Relaxed crystal structures

Mg2TiO2(BO3) (Pbam), relaxed in r2SCAN+U:
{"group": "Pbam", "cell": {"a": 9.278, "b": 12.378, "c": 3.057}, "sites": [["Mg", "2a", 0, 0, 0], ["Mg", "2d", 0, 0.5, 0.5], ["Mg", "4g", 0.0058, 0.2816, 0], ["Ti", "4h", 0.2407, 0.1153, 0.5], ["B", "4h", 0.223, 0.8605, 0.5], ["O", "4g", 0.1098, 0.1422, 0], ["O", "4g", 0.1142, 0.5784, 0], ["O", "4h", 0.1287, 0.3582, 0.5], ["O", "4h", 0.1463, 0.9568, 0.5], ["O", "4h", 0.1459, 0.7644, 0.5]]}

ZnMnTi2O6 (R3), relaxed in r2SCAN+U:
{"group": "R3", "cell": {"a": 5.115, "c": 14.069}, "sites": [["Zn", "3a", 0, 0, 0], ["Mn", "3a", 0, 0, 0.2786], ["Ti", "3a", 0, 0, 0.4914], ["Ti", "3a", 0, 0, 0.7855], ["O", "9b", 0.0153, 0.6481, 0.0602], ["O", "9b", 0.0479, 0.3501, 0.5499]]}

GdTiO3Cl (C2/m), relaxed in r2SCAN+U:
{"group": "C2/m", "cell": {"a": 9.766, "b": 3.919, "c": 10.018, "beta": 106.81}, "sites": [["Gd", "4i", 0.2206, 0, 0.2045], ["Ti", "4i", 0.3799, 0, 0.5669], ["O", "4i", 0.1681, 0, 0.4378], ["O", "4i", 0.3497, 0, 0.7429], ["O", "4i", 0.4224, 0, 0.3782], ["Cl", "4i", 0.1121, 0, 0.9031]]}

Fe17Ti11O42 (P1), relaxed in r2SCAN+U:
{"group": "P1", "cell": {"a": 7.458, "b": 9.1, "c": 11.659, "alpha": 99.91, "beta": 93.13, "gamma": 108.26}, "sites": [["Fe", "1a", 0, 0, 0], ["Fe", "1a", 0.0229, 0.4719, 0.6316], ["Fe", "1a", 0.0662, 0.1461, 0.7168], ["Fe", "1a", 0.0971, 0.619, 0.3463], ["Fe", "1a", 0.208, 0.428, 0.1415], ["Fe", "1a", 0.2349, 0.9028, 0.7775], ["Fe", "1a", 0.353, 0.7124, 0.5764], ["Fe", "1a", 0.3793, 0.1799, 0.2049], ["Fe", "1a", 0.4277, 0.8561, 0.2848], ["Fe", "1a", 0.4936, 1.0004, 0.0025], ["Fe", "1a", 0.5234, 0.4716, 0.6323], ["Fe", "1a", 0.637, 0.2821, 0.4262], ["Fe", "1a", 0.6673, 0.7586, 0.0581], ["Fe", "1a", 0.7812, 0.5762, 0.8561], ["Fe", "1a", 0.8086, 0.0404, 0.4887], ["Fe", "1a", 0.9224, 0.8577, 0.287], ["Fe", "1a", 0.9492, 0.3263, 0.9157], ["Ti", "1a", 0.1337, 0.2855, 0.4302], ["Ti", "1a", 0.1659, 0.7615, 0.0613], ["Ti", "1a", 0.2759, 0.5695, 0.8571], ["Ti", "1a", 0.3114, 0.043, 0.4892], ["Ti", "1a", 0.4526, 0.3358, 0.9191], ["Ti", "1a", 0.5671, 0.143, 0.7149], ["Ti", "1a", 0.5925, 0.6189, 0.3454], ["Ti", "1a", 0.7046, 0.4238, 0.1434], ["Ti", "1a", 0.7406, 0.9062, 0.7762], ["Ti", "1a", 0.8512, 0.7095, 0.574], ["Ti", "1a", 0.8843, 0.1853, 0.1987], ["O", "1a", 0.044, 0.5881, 0.9386], ["O", "1a", 0.0528, 0.6412, 0.5134], ["O", "1a", 0.0731, 0.3634, 0.7518], ["O", "1a", 0.0897, 0.3955, 0.3139], ["O", "1a", 0.1156, 0.1225, 0.5457], ["O", "1a", 0.1218, 0.1818, 0.1283], ["O", "1a", 0.1752, 0.869, 0.3685], ["O", "1a", 0.2024, 0.9218, 0.9483], ["O", "1a", 0.208, 0.6546, 0.1839], ["O", "1a", 0.2284, 0.6677, 0.7373], ["O", "1a", 0.25, 0.4007, 0.9642], ["O", "1a", 0.265, 0.4525, 0.5528], ["O", "1a", 0.3232, 0.1644, 0.7907], ["O", "1a", 0.3347, 0.2124, 0.3838], ["O", "1a", 0.3582, 0.9497, 0.6131], ["O", "1a", 0.3679, 0.9565, 0.1635], ["O", "1a", 0.39, 0.685, 0.3954], ["O", "1a", 0.4069, 0.7355, 0.9829], ["O", "1a", 0.4729, 0.4432, 0.2261], ["O", "1a", 0.4753, 0.4965, 0.8102], ["O", "1a", 0.4996, 0.2359, 0.0398], ["O", "1a", 0.5215, 0.2391, 0.5908], ["O", "1a", 0.5448, 0.9806, 0.8226], ["O", "1a", 0.5476, 0.0376, 0.4115], ["O", "1a", 0.6138, 0.7356, 0.6499], ["O", "1a", 0.6319, 0.7773, 0.2389], ["O", "1a", 0.6461, 0.5087, 0.4626], ["O", "1a", 0.659, 0.5228, 0.0233], ["O", "1a", 0.6858, 0.2617, 0.2596], ["O", "1a", 0.6922, 0.316, 0.8378], ["O", "1a", 0.7503, 0.0188, 0.0797], ["O", "1a", 0.7678, 0.0737, 0.6667], ["O", "1a", 0.7872, 0.8018, 0.8914], ["O", "1a", 0.7956, 0.8104, 0.4538], ["O", "1a", 0.8195, 0.5516, 0.6776], ["O", "1a", 0.8433, 0.5944, 0.2705], ["O", "1a", 0.8859, 0.2952, 0.5024], ["O", "1a", 0.8983, 0.3498, 0.094], ["O", "1a", 0.936, 0.0944, 0.3239], ["O", "1a", 0.9538, 0.0975, 0.8698], ["O", "1a", 0.9663, 0.8307, 0.1077], ["O", "1a", 0.9776, 0.8889, 0.6888]]}
